Relaxed surfaces of Nd4ClPSi2O8 (P21/m)

Miller indices refer to the conventional cell with roughly a = 7.2 Å, b = 11.0 Å, c = 6.2 Å, beta = 90.6°. A slab's termination, or an adsorbate's site, needn't be the most stable one. Unless it was free, the lattice is the bulk crystal's, which may come from another functional.

A (110) slab (4 Cl, 16 Nd, 32 O, 4 P and 8 Si atoms), relaxed in r2SCAN:
64
Lattice="6.2276 0 0 -0.0845 13.1524 0 0 0 27.0414" pbc="T T F"
O 1.781 4.792 7.813
O 4.492 10.468 8.168
Cl 2.322 8.267 8.338
O 0.387 12.379 8.266
O 5.682 6.119 8.552
Si 0.644 5.066 8.898
Nd 5.793 1.334 9.019
Si 5.537 11.4 8.978
Nd 3.633 4.748 9.123
Nd 2.45 11.169 9.218
Nd 5.06 8.343 9.282
O 5.993 3.711 9.416
P 2.89 1.979 9.661
O 0.218 10.303 9.809
O 4.58 12.424 9.843
O 1.575 5.357 10.282
O 4.24 6.434 10.823
O 5.951 1.316 11.315
O 0.103 7.926 11.344
O 1.487 12.389 11.272
P 3.452 9.704 11.494
Nd 0.874 3.434 11.65
Nd 3.739 0.229 11.931
Si 5.342 6.788 11.974
Nd 2.242 6.918 12.118
Si 0.678 0.267 12.162
Nd 0.48 10.236 12.206
O 0.098 5.605 12.53
Cl 3.396 4.089 12.714
O 1.712 1.246 12.939
O 5.786 12.473 12.99
O 4.471 7.174 13.293
O 1.419 8.53 13.748
O 4.262 1.305 14.102
O 0.103 3.23 14.052
Cl 2.494 11.614 14.327
O 5.791 10.099 14.511
Nd 5.41 5.467 14.835
Si 5.296 2.284 14.88
Nd 3.647 8.785 14.923
Nd 2.235 2.322 15.11
Si 0.548 8.915 15.068
Nd 5.016 12.269 15.391
P 2.437 6 15.547
O 0.023 1.235 15.727
O 5.786 7.778 15.697
O 4.403 3.314 15.77
O 1.649 9.27 16.218
O 4.315 10.346 16.759
O 1.31 3.28 17.198
O 5.672 5.4 17.232
P 3.084 0.572 17.38
O 6.124 11.992 17.625
Nd 3.44 4.535 17.823
Nd 0.83 7.361 17.759
Nd 2.256 10.955 17.918
Nd 0.181 1.217 18.022
Si 0.352 4.303 18.063
Si 5.246 10.637 18.144
O 0.208 9.584 18.49
Cl 3.567 7.436 18.703
O 5.502 3.324 18.775
O 1.398 5.235 18.873
O 4.109 10.911 19.228

A (101) slab (6 Cl, 24 Nd, 48 O, 6 P and 12 Si atoms), relaxed in r2SCAN:
96
Lattice="9.5644 0 0 0 11.016 0 0 0 28.2708" pbc="T T F"
Cl 2.129 2.754 6.649
P 2.497 8.262 7.318
Nd 2.677 0.157 7.847
Nd 2.677 5.351 7.847
Nd 5.249 8.262 8.025
O 6.994 1.238 8.065
O 6.994 4.27 8.065
O 7.209 6.959 8.334
O 7.209 9.565 8.334
O 0.461 5.844 8.416
O 0.461 10.68 8.416
O 4.858 5.95 8.651
Nd 9.212 8.262 8.654
O 4.858 10.574 8.651
Si 6.504 5.577 8.799
Si 6.504 10.946 8.799
Nd 7.299 2.754 9.657
P 4.19 2.754 9.858
Si 0.554 5.535 9.995
Si 0.554 10.989 9.995
O 2.157 0.287 10.189
O 2.157 5.221 10.189
O 6.644 0.198 10.439
O 6.644 5.31 10.439
O 9.354 1.266 10.642
O 9.354 4.242 10.642
O 0.017 6.875 10.763
Cl 4.824 8.262 10.771
O 0.017 9.649 10.763
Nd 4.364 0.225 11.146
Nd 4.364 5.283 11.146
Nd 1.673 2.754 11.235
Nd 8.02 5.581 12.387
Nd 8.02 10.943 12.387
Cl 6.796 2.754 12.634
Nd 0.938 8.262 12.553
O 2.815 1.29 12.797
O 2.815 4.218 12.797
O 3.003 6.827 12.91
O 3.003 9.697 12.91
O 5.638 5.766 13.12
O 5.638 10.757 13.12
O 0.655 5.888 13.433
O 0.655 10.635 13.433
P 7.821 8.262 13.515
Si 2.245 5.551 13.57
Nd 4.917 8.262 13.584
Si 2.245 10.973 13.57
Si 5.899 0.043 14.701
Nd 3.226 2.754 14.687
Si 5.899 5.465 14.701
O 7.488 0.38 14.838
P 0.323 2.754 14.755
O 7.488 5.127 14.838
O 2.505 0.259 15.15
O 2.505 5.249 15.15
O 5.14 1.319 15.361
O 5.14 4.189 15.361
O 5.328 6.798 15.474
O 5.328 9.726 15.474
Cl 1.347 8.262 15.636
Nd 7.206 2.754 15.718
Nd 0.123 0.073 15.884
Nd 0.123 5.435 15.884
Nd 6.47 8.262 17.036
Nd 3.779 5.733 17.124
Nd 3.779 10.791 17.124
O 8.126 1.367 17.508
Cl 3.319 2.754 17.5
O 8.126 4.141 17.508
O 8.353 6.774 17.629
O 8.353 9.75 17.629
O 1.499 5.706 17.832
O 1.499 10.818 17.832
O 5.987 5.795 18.082
O 5.987 10.729 18.082
Si 7.589 0.027 18.276
Si 7.589 5.481 18.276
P 3.953 8.262 18.413
Nd 0.844 8.262 18.614
Si 1.639 0.069 19.472
Si 1.639 5.439 19.472
O 3.285 0.442 19.62
Nd 8.495 2.754 19.616
O 3.285 5.066 19.62
O 7.682 0.336 19.854
O 0.934 1.451 19.936
O 0.934 4.057 19.936
O 7.682 5.172 19.854
Nd 2.894 2.754 20.246
O 1.149 6.746 20.206
O 1.149 9.778 20.206
Nd 5.466 5.665 20.423
Nd 5.466 10.859 20.423
P 5.646 2.754 20.953
Cl 6.014 8.262 21.621

A (110) slab (6 Cl, 24 Nd, 48 O, 6 P and 12 Si atoms), relaxed in r2SCAN with the first 42 atoms held:
96
Lattice="6.2276 0 0 -0.0845 13.1524 0 0 0 33.0598" pbc="T T F"
O 0.144 5.663 12.579
Cl 3.35 4.161 12.904
O 5.745 12.444 12.894
O 1.639 1.225 12.953
O 4.431 7.208 13.263
O 1.458 8.496 13.778
O 4.335 1.326 14.088
O 0.144 3.259 14.147
Cl 2.539 11.542 14.138
O 5.745 10.041 14.462
Si 5.361 2.261 14.95
Nd 5.357 5.449 14.878
Nd 3.613 8.731 15.016
Nd 2.277 2.224 15.123
Si 0.529 8.904 15.052
Nd 5.026 12.297 15.295
O 5.797 7.737 15.694
O 0.093 1.203 15.759
O 4.431 3.262 15.837
P 2.642 6.086 15.854
O 1.554 9.316 16.255
O 4.251 10.314 16.805
P 3.247 0.391 17.206
O 1.458 3.215 17.223
O 5.797 5.274 17.301
O 0.008 11.893 17.366
Nd 0.779 7.332 17.765
Nd 3.613 4.253 17.937
Si 5.276 10.726 18.007
Nd 2.192 10.899 18.043
Si 0.529 4.216 18.11
Nd 0.532 1.028 18.182
O 0.06 9.589 18.598
O 5.745 3.218 18.913
Cl 3.266 8.087 18.922
O 1.554 5.151 18.972
O 4.347 11.134 19.281
O 1.374 12.421 19.797
O 4.251 5.252 20.107
Cl 2.539 2.316 20.156
O 0.06 7.185 20.166
O 5.745 0.814 20.481
O 1.759 4.791 7.803
O 4.478 10.496 8.123
Cl 2.324 8.243 8.248
O 0.361 12.416 8.241
O 5.676 6.137 8.53
Si 0.631 5.081 8.893
Si 5.509 11.433 8.947
Nd 5.788 1.374 9.013
Nd 3.627 4.784 9.092
Nd 2.425 11.177 9.159
Nd 5.041 8.365 9.251
O 5.978 3.738 9.427
P 2.874 2.053 9.71
O 0.187 10.332 9.78
O 4.541 12.457 9.803
O 1.567 5.383 10.274
O 4.271 6.391 10.826
O 1.475 12.418 11.209
O 5.932 1.345 11.293
O 0.082 7.953 11.335
P 3.395 9.679 11.371
Nd 0.876 3.462 11.686
Nd 3.714 0.258 11.906
Si 5.349 6.8 11.986
Nd 2.258 6.986 12.027
Si 0.647 0.264 12.112
Nd 0.491 10.234 12.175
Si 5.243 6.213 20.948
Nd 5.314 9.395 20.885
Nd 3.547 12.643 21.033
Si 0.456 12.829 21.074
Nd 2.176 6.219 21.154
Nd 5.014 3.015 21.374
P 2.41 9.951 21.689
O 5.723 11.676 21.725
O 6.185 5.131 21.767
O 4.33 7.211 21.851
O 1.618 0.086 22.234
O 4.322 1.094 22.786
O 1.264 7.172 23.256
O 5.618 9.297 23.28
P 3.016 4.424 23.35
O 6.139 2.739 23.633
Nd 0.764 11.264 23.809
Nd 3.38 8.452 23.901
Nd 2.262 1.693 23.968
Nd 0.102 5.103 24.046
Si 0.296 8.197 24.113
Si 5.258 1.396 24.166
O 0.213 0.34 24.53
O 5.444 7.213 24.819
Cl 3.481 11.386 24.812
O 1.327 9.133 24.937
O 4.131 1.686 25.256
